Relaxed surfaces of GeSn3O8 (C2/c)

Miller indices refer to the conventional cell with roughly a = 9.3 Å, b = 11.3 Å, c = 5.1 Å, beta = 89.3°. A slab's termination, or an adsorbate's site, needn't be the most stable one. Unless it was free, the lattice is the bulk crystal's, which may come from another functional.

A (110) slab (4 Ge, 32 O and 12 Sn atoms), relaxed in r2SCAN:
48
Lattice="5.117 0 0 0.0862 7.2907 0 0 0 27.702" pbc="T T F"
O 2.032 0.066 7.176
O 0.115 3.648 7.34
O 2.912 4.597 7.94
Sn 3.677 6.494 7.936
O 4.507 1.154 8.004
Ge 3.867 2.905 8.182
O 2.213 2.413 8.827
O 0.293 6.072 8.827
Sn 1.152 0.666 8.933
Sn 1.187 4.245 8.972
O 2.847 6.936 9.739
O 4.621 3.286 9.797
O 0.296 0.827 10.844
O 2.043 4.443 10.852
Sn 3.762 7.19 11.498
Sn 3.709 3.485 11.598
O 4.609 5.367 11.642
O 2.701 1.738 11.675
O 0.354 2.983 12.525
O 2.016 6.809 12.543
Ge 1.106 1.274 12.573
Sn 1.171 4.953 12.706
O 4.634 0.481 13.243
O 2.891 4.105 13.423
O 1.881 1.533 14.279
O 0.138 5.158 14.459
Sn 3.601 0.685 14.996
Ge 3.666 4.364 15.129
O 4.418 2.655 15.177
O 2.843 6.121 15.159
O 2.071 3.9 16.027
O 0.163 0.272 16.06
Sn 1.064 2.153 16.104
Sn 1.096 5.74 16.204
O 2.729 1.195 16.85
O 4.476 4.812 16.858
O 0.151 2.352 17.905
O 2.012 5.993 17.963
Sn 3.585 1.394 18.73
Sn 3.62 4.972 18.769
O 2.559 3.226 18.875
O 4.566 6.857 18.875
Ge 0.905 2.733 19.52
O 0.265 4.485 19.698
O 1.86 1.041 19.762
Sn 1.182 6.435 19.766
O 4.658 1.991 20.362
O 2.74 5.573 20.526

A (010) slab (4 Ge, 32 O and 12 Sn atoms), relaxed in r2SCAN:
48
Lattice="5.117 0 0 0.1724 9.2604 0 0 0 24.422" pbc="T T F"
O 2.765 1.178 7.08
O 5.124 3.669 7.144
O 2.724 5.592 7.144
O 5.083 8.082 7.08
Sn 1.279 0 7.676
Ge 1.365 4.63 7.756
Sn 3.868 2.432 8.315
Sn 3.98 6.829 8.315
O 0.34 1.304 8.833
O 2.203 3.473 8.808
O 0.528 5.788 8.808
O 2.391 7.956 8.833
O 2.946 1.273 9.93
O 4.902 7.988 9.93
O 4.694 3.466 10.087
O 3.154 5.794 10.087
Sn 1.3 2.387 10.402
Sn 1.431 6.874 10.402
Sn 3.838 0 11.218
Ge 3.924 4.63 11.333
O 2.334 3.619 11.625
O 0.397 5.641 11.625
O 0.441 1.058 11.666
O 2.29 8.202 11.666
O 2.87 1.011 12.797
O 4.762 3.572 12.756
O 3.085 5.688 12.756
O 4.978 8.249 12.797
Ge 1.279 0 13.089
Sn 1.365 4.63 13.204
Sn 3.903 2.243 14.02
Sn 3.945 7.017 14.02
O 0.51 1.164 14.335
O 2.221 8.097 14.335
O 2.258 3.357 14.492
O 0.473 5.903 14.492
O 3.001 1.158 15.614
O 4.863 3.326 15.589
O 2.984 5.934 15.589
O 4.847 8.103 15.614
Sn 1.335 2.199 16.107
Sn 1.396 7.062 16.107
Ge 3.838 0 16.666
Sn 3.924 4.63 16.746
O 0.08 0.962 17.278
O 2.438 3.452 17.342
O 0.293 5.809 17.342
O 2.651 8.299 17.278

A (221) slab (8 Ge, 64 O and 24 Sn atoms), relaxed in r2SCAN:
96
Lattice="7.2913 0 0 -1.5295 12.4014 0 0 0 25.5722" pbc="T T F"
O 2.398 1.558 7.249
O 5.446 7.648 7.265
O -0.444 11.401 7.344
O 4.021 5.33 7.466
O 4.064 10.46 7.501
O 1.278 4.053 7.614
O 2.383 7.794 8.023
O 6.998 1.732 8.091
Sn 5.13 12.017 8.097
Sn 1.213 12.182 8.129
O 4.717 0.519 8.172
Sn 2.178 5.703 8.165
Ge 5.519 6.056 8.177
O 0.137 6.508 8.304
Sn 4.244 8.743 8.445
Ge 1.498 2.499 8.478
Sn 5.109 2.484 8.61
Sn 0.516 8.468 8.717
O 5.949 4.344 8.927
O 1.529 10.283 8.97
O 3.293 3.11 9.217
O 6.113 9.345 9.362
O 1.828 0.796 9.627
O 4.769 6.93 9.593
O 5.192 11.765 10.12
O 2.274 5.681 10.198
O 1.009 3.207 10.268
O 3.865 9.458 10.416
O 5.604 2.168 10.557
O 1.186 8.174 10.642
Sn 6.574 3.943 10.998
Ge 5.616 10.089 11.022
Sn 2.836 3.864 11.068
Sn 2.016 10.022 11.052
O 2.409 12.032 11.083
O -0.283 5.938 11.205
O 4.666 4.681 11.436
O 0.049 10.777 11.37
Sn 5.024 6.702 11.546
Sn 2.021 0.373 11.58
Sn 5.747 0.416 11.578
Ge 1.425 6.582 11.622
O 3.03 2.108 12.039
O 5.862 8.523 12
O 3.163 7.254 12.17
O 0.29 1.124 12.309
O 1.831 4.931 12.545
O 4.792 11.024 12.482
O 6.687 3.566 13.027
O 2.197 9.874 13.09
O 0.937 7.373 13.264
O 5.355 1.243 13.402
O 5.489 6.39 13.533
O 1.127 12.375 13.572
Sn 3.494 1.795 14.026
Ge -0.198 1.915 13.95
Sn -0.794 8.124 13.992
Sn 2.772 8.081 13.994
O 3.853 3.816 14.136
O -0.352 10.122 14.203
O 1.51 2.559 14.368
Sn 5.683 4.634 14.504
O 4.579 8.867 14.489
Sn 4.973 10.877 14.521
Sn 1.945 4.554 14.574
Ge 1.373 10.809 14.55
O 0.041 0.323 14.93
O 2.914 6.329 15.015
O 3.123 11.441 15.156
O 0.218 5.291 15.305
O 6.245 2.816 15.375
O 1.797 9.134 15.452
O -0.601 7.701 15.945
O 3.75 1.567 15.979
O 0.876 11.554 16.21
O 5.225 5.387 16.355
O 2.569 4.153 16.645
O 5.46 10.615 16.602
Sn 0.711 0.029 16.855
Sn 3.409 6.014 16.963
Ge -0.271 5.998 17.095
Sn 2.744 12.156 17.127
O 1.09 1.989 17.269
Ge 2.999 2.441 17.395
Sn 6.34 2.794 17.407
O 3.801 7.978 17.4
Sn 5.776 8.717 17.443
O 6.135 0.703 17.55
O 1.52 6.765 17.481
Sn 1.858 8.882 17.475
O -0.051 4.444 17.958
O 4.497 3.168 18.106
O 2.925 10.439 18.071
O 0.141 9.498 18.228
O 3.072 0.849 18.308
O 6.12 6.939 18.324

A (22-1) slab (8 Ge, 64 O and 24 Sn atoms), relaxed in r2SCAN:
96
Lattice="7.2913 0 0 1.2875 12.57 0 0 0 25.7868" pbc="T T F"
O 1.157 5.614 7.179
O 5.328 11.954 7.408
O 2.539 3.163 7.556
O 5.373 2.239 7.7
O 2.19 8.598 7.72
O 7.023 9.658 7.691
Sn 0.82 3.952 8.242
O 3.999 5.924 8.232
O 8.296 12.062 8.188
Sn 4.268 3.775 8.275
Ge 1.341 10.05 8.317
Sn 5.219 10.206 8.373
O 6.149 4.783 8.501
Sn 2.039 6.783 8.496
O 3.141 10.851 8.484
Sn 5.189 0.477 8.619
Sn 1.516 0.281 8.816
Ge 5.627 6.517 8.983
O 4.839 8.289 9.082
O 0.521 2.1 9.154
O 7.298 7.191 9.322
O 3.262 1.051 9.4
O 1.683 4.98 9.74
O 5.901 11.244 9.966
O 1.125 9.851 10.12
O 4.13 3.559 10.295
O 2.429 7.469 10.455
O 5.656 1.244 10.551
O 5.179 6.316 10.733
O 0.868 0.133 10.75
Ge 7.331 1.83 11.093
Sn 7.829 8.063 11.127
O 6.864 3.674 11.217
Sn 4.201 8.122 11.156
Sn 3.692 1.756 11.256
O 3.841 10.139 11.27
O 1.791 2.543 11.533
O 6.062 8.99 11.554
Sn 1.971 10.882 11.646
Sn 1.416 4.582 11.667
Ge 5.613 10.857 11.721
Sn 5.109 4.525 11.78
O 4.777 12.523 12.138
O 7.698 6.33 12.191
O 3.21 5.22 12.326
O 7.307 11.42 12.271
O 1.532 9.087 12.624
O 4.513 2.801 12.846
O 7.071 1.511 12.941
O 4.049 7.794 13.162
O 5.565 5.461 13.516
O 2.37 11.662 13.461
O 0.804 4.359 13.649
O 5.174 10.551 13.596
Sn 7.763 12.357 14.006
Sn 3.61 5.999 14.14
Ge 7.258 6.025 14.066
Sn 4.164 12.299 14.12
O 6.809 7.892 14.233
O 2.501 1.769 14.254
Sn 0.6 2.556 14.531
O 1.739 6.743 14.517
O 4.72 0.638 14.57
Sn 1.379 8.759 14.631
Ge 4.253 2.482 14.694
Sn 5.042 8.819 14.66
O 3.425 4.179 15.037
O 7.693 10.566 15.054
O 5.928 3.068 15.235
O 3.151 9.413 15.332
O 0.163 0.753 15.492
O 4.455 7.031 15.666
O 6.97 5.637 15.821
O 3.897 11.901 16.046
O 1.031 3.261 16.387
O 5.574 9.69 16.465
O 3.772 2.211 16.633
O 8.032 8.593 16.705
Ge 7.245 10.364 16.803
Sn 2.777 4.031 16.97
Sn 6.395 3.834 17.168
O 2.439 6.03 17.303
Sn 3.542 10.098 17.29
O 6.723 12.099 17.286
Sn 7.653 6.676 17.414
Sn 3.473 0.359 17.544
Sn 7.316 0.536 17.512
Ge 4.239 6.832 17.47
O 4.575 4.819 17.599
O 1.581 10.957 17.555
O 6.211 2.072 18.087
O 5.849 7.224 18.096
O 3.39 8.284 18.067
O 1.754 1.149 18.231
O 7.543 4.928 18.379
O 4.423 11.268 18.608

A (130) slab (6 Ge, 48 O and 18 Sn atoms), relaxed in r2SCAN:
72
Lattice="5.117 0 0 0.2586 14.9889 0 0 0 26.2181" pbc="T T F"
O 2.599 8.492 7.107
O 2.102 11.476 7.671
O 4.835 6.399 7.941
Sn 3.48 10.14 7.894
Sn 1.097 7.76 8.151
O 0.188 9.543 8.344
O 2.618 4.291 8.886
O 4.575 12.018 8.924
Sn 1.223 11.242 9.494
O 5.053 2.593 9.618
Sn 3.829 5.8 9.597
O 2.241 7.078 9.63
O 0.387 14.513 9.567
O 2.766 9.828 9.747
Ge 1.312 3.643 9.86
Ge 4.089 13.503 9.913
O 2.419 12.736 10.286
O 0.457 5.101 10.429
O 2.926 0.136 10.505
O 4.808 7.587 10.532
Sn 3.955 1.809 11.183
O 2.215 2.875 11.194
O 0.46 10.369 11.229
Sn 3.874 9.225 11.33
Sn 1.462 14.273 11.293
Sn 1.327 6.701 11.473
O 4.835 13.048 11.513
O 3.079 5.565 11.594
O 0.405 0.94 12.079
O 2.175 8.398 12.157
O 4.708 3.437 12.447
O 2.9 10.748 12.422
Ge 1.317 9.938 13.02
Sn 1.34 2.495 13.086
O 0.322 6.021 13.09
O 4.881 8.85 13.129
Sn 3.863 12.376 13.132
O 2.206 13.547 13.063
O 2.997 1.324 13.155
Ge 3.886 4.932 13.198
O 2.303 4.123 13.796
O 0.495 11.434 13.771
O 3.029 6.472 14.061
O 4.798 13.93 14.139
O 2.125 9.306 14.624
O 0.368 1.823 14.705
Sn 3.877 8.169 14.745
Sn 3.741 0.598 14.925
Sn 1.329 5.645 14.888
O 4.744 4.502 14.989
O 2.988 11.996 15.024
Sn 1.248 13.062 15.035
O 0.395 7.283 15.686
O 2.278 14.734 15.713
O 4.747 9.77 15.789
O 2.785 2.135 15.932
Ge 1.114 1.368 16.305
Ge 3.891 11.227 16.358
O 2.438 5.043 16.471
O 2.962 7.792 16.588
Sn 1.374 9.071 16.621
O 5.267 12.278 16.6
O 4.816 0.358 16.651
Sn 3.981 3.629 16.724
O 0.628 2.853 17.294
O 2.586 10.579 17.332
O 5.015 5.327 17.874
Sn 4.106 7.111 18.067
Sn 1.723 4.731 18.324
O 0.368 8.472 18.278
O 3.101 3.395 18.547
O 2.604 6.378 19.111
